Relaxed structures from a DFT study of Si on Ga's site at the perfect basal screw dislocation in GaN (P63mc)

They can include metastable forms and reference structures, such as a clean host or a free molecule. Learned potentials proposed many of the starting structures, and made any amorphous part.

The defect in the dipole's cell (Ga287N288Si, charge +1), relaxed in r2SCAN:
576
Lattice="16.6421 -15.5336 1.5917 16.5744 15.5336 -1.592 0 0 12.7345" pbc="T T T"
N 23.27 7.442 -0.699
Ga 10.37 8.074 -0.619
N 12.211 7.448 -0.469
Ga 21.432 8.096 -0.525
N 21.438 10.045 -0.499
Ga 12.214 10.671 -0.475
N 21.418 4.904 -0.422
Ga 12.22 5.497 -0.415
N 17.74 7.462 -0.411
Ga 15.899 8.093 -0.398
N 15.903 10.043 -0.397
Ga 17.742 10.683 -0.396
Ga 21.356 2.977 -0.276
N 15.904 4.866 -0.316
Ga 17.736 5.514 -0.33
N 17.738 12.633 -0.32
Ga 15.902 13.266 -0.291
N 12.203 2.262 -0.185
Ga 15.885 2.917 -0.15
N 17.721 2.276 -0.146
Ga 23.072 0.478 -0.043
N 15.924 -0.319 0.135
Ga 17.746 0.331 0.112
N 21.398 -0.313 0.173
Ga 12.237 0.316 0.179
N 3.861 2.276 0.21
Ga 29.755 2.918 0.179
N 17.768 -2.901 0.329
Ga 15.926 -2.27 0.3
N 25.993 2.246 0.316
N 12.245 -2.921 0.388
Ga 21.471 -2.274 0.437
N 10.428 -0.326 0.376
Ga 10.412 -2.27 0.53
N 10.403 -5.504 0.648
Ga 7.609 2.905 0.565
N 7.612 4.855 0.617
Ga 26.05 5.476 0.615
Ga 23.318 -4.829 0.69
N 23.32 -2.85 0.701
Ga 6.702 -4.848 0.932
Ga 24.204 8.082 0.873
N 27.023 -5.507 0.953
N 6.692 -2.894 0.962
Ga 24.213 2.885 1.005
N 24.217 4.834 0.958
Ga 9.444 5.488 0.97
N 9.434 7.443 0.961
Ga 27.03 -2.265 1.115
N 20.502 7.468 1.084
Ga 13.137 8.085 1.13
N 13.141 10.038 1.119
Ga 20.508 10.681 1.111
N 28.857 -2.903 1.22
Ga 4.856 -2.27 1.174
N 9.392 2.248 1.244
N 13.147 4.858 1.2
Ga 20.495 5.526 1.182
N 14.977 7.454 1.193
Ga 18.661 8.1 1.174
N 18.666 10.048 1.187
Ga 14.982 10.673 1.197
Ga 6.645 0.351 1.318
N 18.664 4.875 1.267
Ga 14.98 5.504 1.263
N 14.982 12.623 1.286
Ga 18.663 13.269 1.28
N 4.838 -0.319 1.391
N 27.033 -0.259 1.404
Ga 28.887 0.329 1.448
N 20.47 2.282 1.362
Ga 13.132 2.91 1.397
Ga 18.638 2.926 1.424
N 32.539 -0.317 1.462
Ga 1.154 0.329 1.483
N 14.967 2.269 1.457
N 15.006 -13.264 1.72
N 18.693 -0.313 1.725
Ga 14.995 0.321 1.709
Ga 20.509 0.352 1.747
Ga 18.682 -12.61 1.752
N 13.174 -0.325 1.786
N 28.834 2.267 1.762
Ga 4.795 2.928 1.843
N 18.698 -10.659 1.913
Ga 15.017 -10.029 1.917
N 15.007 -2.911 1.907
Ga 18.692 -2.266 1.912
Ga 27.002 2.871 1.897
N 13.179 -10.674 1.977
Ga 20.535 -10.018 2.002
N 15.007 -8.081 1.991
Ga 18.695 -7.438 2.011
N 18.7 -5.486 2.002
Ga 15.007 -4.861 1.993
N 20.534 -2.895 2.023
Ga 13.168 -2.274 1.953
Ga 9.444 0.318 1.958
N 6.59 2.243 2.028
N 20.536 -8.067 2.101
Ga 13.166 -7.452 2.056
N 13.17 -5.504 2.072
Ga 20.539 -4.853 2.083
N 9.465 -8.106 2.226
N 9.463 -2.909 2.163
N 26.988 4.808 2.168
Ga 6.663 5.489 2.2
Ga 24.236 -7.453 2.314
N 24.248 -5.495 2.293
Ga 9.472 -4.858 2.253
Ga 24.311 -2.265 2.322
N 24.597 -0.352 2.357
N 7.635 -5.499 2.502
Ga 26.095 -4.896 2.538
Ga 7.641 -2.256 2.543
N 23.272 7.43 2.486
N 26.109 -2.961 2.64
N 10.388 4.851 2.602
Ga 23.276 5.478 2.562
Ga 10.37 8.071 2.572
N 23.202 2.212 2.705
N 12.212 7.447 2.715
Ga 21.435 8.092 2.661
N 21.44 10.042 2.685
Ga 12.217 10.66 2.71
N 3.925 -2.902 2.766
Ga 29.793 -2.276 2.84
N 7.687 -0.313 2.756
Ga 10.376 2.906 2.834
N 21.434 4.872 2.764
Ga 12.221 5.496 2.769
N 17.74 7.458 2.772
Ga 15.899 8.091 2.786
N 15.903 10.041 2.788
Ga 17.743 10.681 2.788
Si 26.125 0.273 2.902
Ga 21.406 2.925 2.915
N 15.905 4.864 2.867
Ga 17.738 5.51 2.854
N 17.739 12.631 2.865
Ga 15.903 13.264 2.895
N 29.804 -0.327 3.014
Ga 3.904 0.341 3.033
N 12.203 2.261 2.998
N 17.723 2.273 3.036
Ga 15.888 2.915 3.032
N 2.079 -0.315 3.051
Ga 31.628 0.322 3.077
N 17.759 -13.258 3.322
Ga 15.931 -12.617 3.328
N 15.929 -0.32 3.316
Ga 17.754 0.327 3.29
N 21.489 -0.324 3.368
Ga 12.238 0.316 3.362
N 26.039 2.056 3.442
N 3.861 2.276 3.394
Ga 29.755 2.913 3.369
N 15.938 -10.669 3.496
Ga 17.775 -10.024 3.51
N 17.77 -2.903 3.51
Ga 15.928 -2.271 3.482
Ga 23.293 0.335 3.492
N 21.463 -10.654 3.596
Ga 12.25 -10.047 3.594
N 17.771 -8.074 3.595
Ga 15.931 -7.443 3.583
N 15.934 -5.494 3.586
Ga 17.771 -4.855 3.585
N 12.245 -2.922 3.571
Ga 21.477 -2.281 3.614
N 10.428 -0.326 3.559
N 12.235 -8.098 3.654
Ga 21.466 -7.442 3.71
N 21.473 -5.487 3.691
Ga 12.243 -4.868 3.669
Ga 10.412 -2.27 3.713
Ga 7.609 2.904 3.749
Ga 10.399 -7.455 3.802
N 10.403 -5.506 3.831
N 7.612 4.854 3.802
Ga 26.056 5.481 3.793
N 23.303 -8.089 3.885
Ga 23.314 -4.857 3.865
N 23.31 -2.902 3.859
N 27.022 -5.511 4.149
Ga 6.703 -4.848 4.116
N 6.692 -2.895 4.145
N 24.234 4.807 4.139
N 9.433 7.44 4.148
Ga 24.204 8.082 4.054
Ga 24.204 2.864 4.186
Ga 9.444 5.486 4.156
Ga 27.028 -2.309 4.257
N 27.01 -0.33 4.332
N 20.502 7.458 4.264
Ga 13.137 8.083 4.315
N 13.142 10.034 4.307
Ga 20.508 10.68 4.294
N 28.862 -2.919 4.403
Ga 4.857 -2.27 4.358
N 9.392 2.248 4.427
N 13.147 4.858 4.384
N 18.666 4.87 4.449
Ga 14.98 5.502 4.446
Ga 20.499 5.513 4.357
N 14.977 7.452 4.378
Ga 18.662 8.096 4.356
N 18.667 10.045 4.37
Ga 14.98 10.673 4.382
Ga 6.644 0.351 4.502
N 20.471 2.267 4.543
N 14.978 12.624 4.47
Ga 18.663 13.268 4.464
N 4.838 -0.319 4.576
Ga 28.86 0.309 4.599
N 14.967 2.268 4.638
Ga 13.132 2.91 4.58
Ga 18.643 2.92 4.603
N 32.542 -0.32 4.651
Ga 1.155 0.329 4.67
N 15.008 -13.264 4.907
Ga 18.682 -12.611 4.937
N 18.696 -0.318 4.902
Ga 14.996 0.32 4.889
Ga 20.52 0.332 4.91
N 28.81 2.247 4.945
N 13.174 -0.325 4.968
Ga 4.795 2.928 5.027
N 18.697 -10.66 5.097
Ga 15.018 -10.031 5.101
N 15.007 -2.912 5.089
Ga 13.169 -2.274 5.136
Ga 18.694 -2.27 5.093
Ga 9.444 0.318 5.142
Ga 26.991 2.873 5.098
N 13.181 -10.68 5.162
Ga 20.535 -10.02 5.187
N 15.007 -8.083 5.174
Ga 13.166 -7.454 5.238
Ga 18.695 -7.439 5.195
N 18.699 -5.487 5.186
Ga 15.007 -4.862 5.175
N 20.535 -2.901 5.203
N 6.59 2.243 5.213
N 20.534 -8.07 5.286
N 13.17 -5.506 5.254
Ga 20.539 -4.857 5.265
N 9.463 -2.91 5.346
N 24.308 -0.328 5.29
N 26.994 4.816 5.335
N 9.465 -8.106 5.407
Ga 9.473 -4.858 5.435
Ga 6.663 5.49 5.385
Ga 24.238 -7.453 5.499
N 24.248 -5.495 5.478
Ga 24.255 -2.267 5.465
N 7.636 -5.5 5.684
Ga 26.086 -4.867 5.724
Ga 7.641 -2.256 5.727
Ga 23.273 5.478 5.742
N 23.272 7.429 5.663
N 26.084 -2.907 5.819
N 10.388 4.85 5.787
Ga 10.367 8.08 5.753
Ga 21.434 8.09 5.84
N 3.924 -2.903 5.949
N 7.687 -0.313 5.94
N 23.189 2.231 5.903
N 21.43 4.872 5.946
N 12.208 7.45 5.899
N 21.439 10.04 5.868
Ga 12.214 10.663 5.894
Ga 29.785 -2.281 6.023
Ga 26.034 0.299 6.04
Ga 10.376 2.906 6.018
Ga 12.219 5.498 5.953
Ga 17.737 5.509 6.034
N 17.739 7.458 5.955
Ga 15.899 8.091 5.969
N 15.903 10.041 5.971
Ga 17.742 10.681 5.971
N 17.736 12.631 6.047
Ga 21.391 2.926 6.097
N 15.904 4.864 6.051
Ga 15.899 13.265 6.077
N 2.079 -0.316 6.236
N 29.772 -0.329 6.179
Ga 3.904 0.341 6.218
N 12.203 2.261 6.181
N 17.721 2.272 6.216
Ga 15.887 2.915 6.214
Ga 31.608 0.319 6.253
N 17.759 -13.259 6.507
Ga 15.931 -12.618 6.515
N 15.927 -0.32 6.497
Ga 12.237 0.316 6.544
Ga 17.752 0.326 6.465
N 21.439 -0.324 6.568
N 3.861 2.277 6.579
Ga 29.744 2.909 6.555
N 15.938 -10.67 6.68
Ga 17.775 -10.025 6.695
N 17.769 -2.904 6.692
Ga 15.928 -2.271 6.664
N 10.428 -0.326 6.742
Ga 23.234 0.349 6.66
N 25.999 2.237 6.68
N 21.463 -10.654 6.781
Ga 12.253 -10.043 6.775
N 12.237 -8.095 6.837
N 17.771 -8.075 6.779
Ga 15.93 -7.444 6.766
N 15.933 -5.494 6.769
Ga 17.771 -4.856 6.768
N 12.245 -2.922 6.753
Ga 21.463 -2.279 6.799
Ga 21.465 -7.443 6.893
N 21.47 -5.488 6.875
Ga 12.243 -4.868 6.851
Ga 10.412 -2.27 6.896
Ga 7.61 2.906 6.934
Ga 10.4 -7.454 6.984
N 10.404 -5.505 7.013
Ga 23.309 -4.855 7.047
N 23.299 -2.899 7.037
N 7.613 4.856 6.986
Ga 26.054 5.484 6.975
N 23.303 -8.087 7.07
Ga 24.204 8.083 7.234
N 27.015 -5.499 7.329
Ga 6.703 -4.849 7.298
N 6.692 -2.895 7.328
N 24.222 4.849 7.326
Ga 9.444 5.49 7.339
N 9.432 7.446 7.331
Ga 24.217 2.91 7.351
N 20.502 7.462 7.447
Ga 4.857 -2.27 7.541
Ga 27.028 -2.278 7.457
Ga 20.496 5.518 7.537
Ga 13.136 8.085 7.498
Ga 18.661 8.098 7.539
N 13.14 10.035 7.49
Ga 20.507 10.681 7.476
N 28.858 -2.921 7.588
N 27.039 -0.328 7.604
N 9.393 2.248 7.612
N 13.145 4.86 7.568
N 18.662 4.874 7.632
Ga 14.979 5.503 7.629
N 14.976 7.454 7.561
N 18.666 10.046 7.553
Ga 14.978 10.675 7.565
Ga 18.661 13.269 7.647
Ga 6.645 0.352 7.686
N 20.459 2.276 7.731
N 14.976 12.625 7.654
N 4.839 -0.319 7.76
N 32.531 -0.318 7.829
Ga 28.852 0.315 7.791
N 14.965 2.269 7.82
Ga 13.131 2.912 7.763
Ga 18.633 2.926 7.786
Ga 1.148 0.329 7.851
N 14.998 -13.267 8.088
Ga 18.682 -12.61 8.122
N 18.672 -0.318 8.09
Ga 14.992 0.32 8.069
Ga 20.481 0.343 8.09
N 28.809 2.259 8.134
N 13.171 -0.326 8.15
Ga 4.796 2.929 8.211
N 13.177 -10.681 8.344
N 18.698 -10.66 8.281
Ga 15.015 -10.032 8.284
N 15.007 -2.912 8.272
Ga 13.168 -2.274 8.319
Ga 18.687 -2.27 8.278
Ga 9.445 0.318 8.325
Ga 26.988 2.905 8.285
Ga 20.535 -10.019 8.371
N 15.006 -8.083 8.358
Ga 13.167 -7.45 8.421
Ga 18.694 -7.439 8.379
N 13.17 -5.503 8.437
N 18.698 -5.487 8.37
Ga 15.007 -4.861 8.359
Ga 20.537 -4.855 8.45
N 20.529 -2.899 8.392
N 24.315 -0.322 8.405
N 6.59 2.244 8.396
N 20.534 -8.069 8.471
N 9.464 -2.909 8.529
N 26.995 4.845 8.528
N 9.467 -8.101 8.587
Ga 9.473 -4.857 8.618
Ga 24.252 -2.266 8.637
Ga 6.664 5.494 8.569
Ga 24.238 -7.447 8.683
N 24.245 -5.488 8.662
N 23.269 7.447 8.848
N 7.636 -5.499 8.866
Ga 26.084 -4.858 8.909
Ga 7.641 -2.256 8.91
Ga 23.267 5.501 8.926
Ga 10.366 8.085 8.937
N 26.077 -2.902 9.012
N 10.388 4.852 8.97
Ga 21.431 8.098 9.023
N 3.923 -2.901 9.132
N 7.688 -0.313 9.123
N 23.184 2.259 9.071
N 21.426 4.885 9.13
Ga 12.219 5.5 9.137
N 12.207 7.453 9.084
N 17.738 7.461 9.138
N 21.438 10.047 9.05
Ga 12.214 10.669 9.076
Ga 29.782 -2.274 9.205
Ga 26.058 0.314 9.229
Ga 10.377 2.907 9.201
N 15.902 4.866 9.234
Ga 17.734 5.514 9.217
Ga 15.898 8.093 9.152
N 15.902 10.043 9.154
Ga 17.741 10.683 9.154
N 17.736 12.633 9.231
Ga 21.382 2.944 9.277
Ga 15.899 13.266 9.26
N 2.075 -0.314 9.417
N 29.777 -0.323 9.372
Ga 3.901 0.341 9.4
Ga 31.607 0.322 9.439
N 12.203 2.261 9.365
N 17.714 2.275 9.4
Ga 15.881 2.917 9.397
Ga 17.731 0.329 9.648
N 17.756 -13.259 9.689
Ga 15.926 -12.619 9.696
N 15.914 -0.321 9.681
N 21.427 -0.313 9.744
Ga 12.238 0.316 9.728
Ga 23.207 0.385 9.726
Ga 29.745 2.913 9.737
Ga 15.924 -2.271 9.849
N 3.86 2.277 9.761
N 15.936 -10.67 9.863
Ga 17.774 -10.024 9.878
N 12.246 -2.921 9.937
N 17.766 -2.904 9.878
N 10.428 -0.326 9.926
N 25.998 2.247 9.872
N 21.464 -10.652 9.965
Ga 12.254 -10.035 9.96
N 12.239 -8.088 10.02
N 17.77 -8.074 9.964
Ga 15.93 -7.443 9.95
N 15.932 -5.494 9.953
Ga 12.243 -4.867 10.035
Ga 17.77 -4.856 9.952
Ga 21.462 -2.273 9.984
Ga 21.466 -7.438 10.077
N 21.473 -5.482 10.06
Ga 10.413 -2.27 10.08
Ga 7.609 2.905 10.116
Ga 10.4 -7.451 10.167
N 10.403 -5.502 10.197
Ga 23.311 -4.843 10.232
N 23.303 -2.88 10.226
N 7.613 4.855 10.169
Ga 26.056 5.498 10.161
N 23.304 -8.082 10.254
Ga 24.202 8.088 10.421
N 27.013 -5.492 10.514
Ga 6.703 -4.848 10.481
N 6.692 -2.894 10.511
Ga 24.225 2.934 10.515
N 24.221 4.865 10.504
Ga 9.442 5.49 10.521
N 9.43 7.445 10.511
Ga 27.027 -2.265 10.647
N 20.5 7.471 10.63
Ga 4.856 -2.27 10.724
Ga 20.49 5.531 10.719
N 14.977 7.455 10.744
Ga 13.136 8.088 10.682
Ga 18.659 8.102 10.723
N 13.141 10.04 10.673
N 18.666 10.049 10.737
Ga 14.98 10.676 10.748
Ga 20.507 10.682 10.66
N 28.855 -2.915 10.771
N 27.032 -0.317 10.838
N 9.392 2.248 10.795
N 13.147 4.859 10.751
N 18.659 4.879 10.815
Ga 14.979 5.505 10.814
N 14.976 12.628 10.838
Ga 18.662 13.269 10.83
N 4.838 -0.319 10.942
Ga 6.644 0.351 10.869
N 20.45 2.286 10.911
Ga 13.131 2.911 10.948
N 32.532 -0.317 11.015
Ga 1.148 0.329 11.035
Ga 28.85 0.321 10.981
N 14.966 2.27 11.007
Ga 18.622 2.933 10.968
N 15 -13.264 11.272
Ga 18.681 -12.61 11.303
N 13.172 -0.325 11.337
N 18.654 -0.32 11.268
Ga 14.993 0.321 11.259
Ga 20.442 0.354 11.254
N 28.811 2.265 11.319
Ga 4.795 2.929 11.393
N 13.178 -10.676 11.528
N 18.698 -10.659 11.464
Ga 15.015 -10.031 11.468
N 15.007 -8.082 11.542
Ga 15.007 -4.86 11.543
N 15.007 -2.911 11.458
Ga 13.168 -2.274 11.504
Ga 18.686 -2.272 11.463
Ga 9.444 0.318 11.509
Ga 26.986 2.906 11.464
Ga 20.535 -10.017 11.555
Ga 13.167 -7.448 11.606
Ga 18.694 -7.437 11.563
N 13.17 -5.501 11.622
N 18.699 -5.484 11.554
Ga 20.539 -4.852 11.634
N 20.533 -2.894 11.579
N 24.331 -0.313 11.613
N 6.59 2.243 11.579
N 20.535 -8.065 11.655
N 9.464 -2.909 11.713
N 26.993 4.844 11.713
Ga 6.663 5.492 11.75
N 9.465 -8.09 11.773
N 24.246 -5.473 11.849
Ga 9.473 -4.858 11.803
Ga 24.254 -2.252 11.837
Ga 24.237 -7.439 11.868
N 7.635 -5.495 12.052
Ga 26.088 -4.851 12.097
Ga 7.641 -2.256 12.094
Ga 23.27 5.493 12.115
N 26.083 -2.885 12.209
N 23.171 2.326 12.226
N 10.388 4.852 12.152
N 3.924 -2.9 12.316
N 7.687 -0.313 12.307
Ga 29.784 -2.271 12.385
Ga 10.376 2.907 12.384
Ga 26.043 0.331 12.454
N 2.078 -0.314 12.6
N 29.772 -0.32 12.564
Ga 3.903 0.341 12.583
Ga 31.611 0.323 12.625
N 17.758 -13.258 12.872
Ga 15.93 -12.617 12.878
N 15.937 -10.669 13.047
N 21.464 -10.653 13.147
Ga 12.253 -10.034 13.143
Ga 17.774 -10.023 13.061
N 17.771 -8.073 13.147
Ga 15.93 -7.442 13.134
N 15.933 -5.493 13.137
Ga 17.771 -4.854 13.137
N 12.238 -8.087 13.204
N 21.48 -5.474 13.243
Ga 12.243 -4.868 13.22
Ga 21.469 -7.434 13.261
N 23.303 -8.085 13.434
Ga 10.399 -7.453 13.355
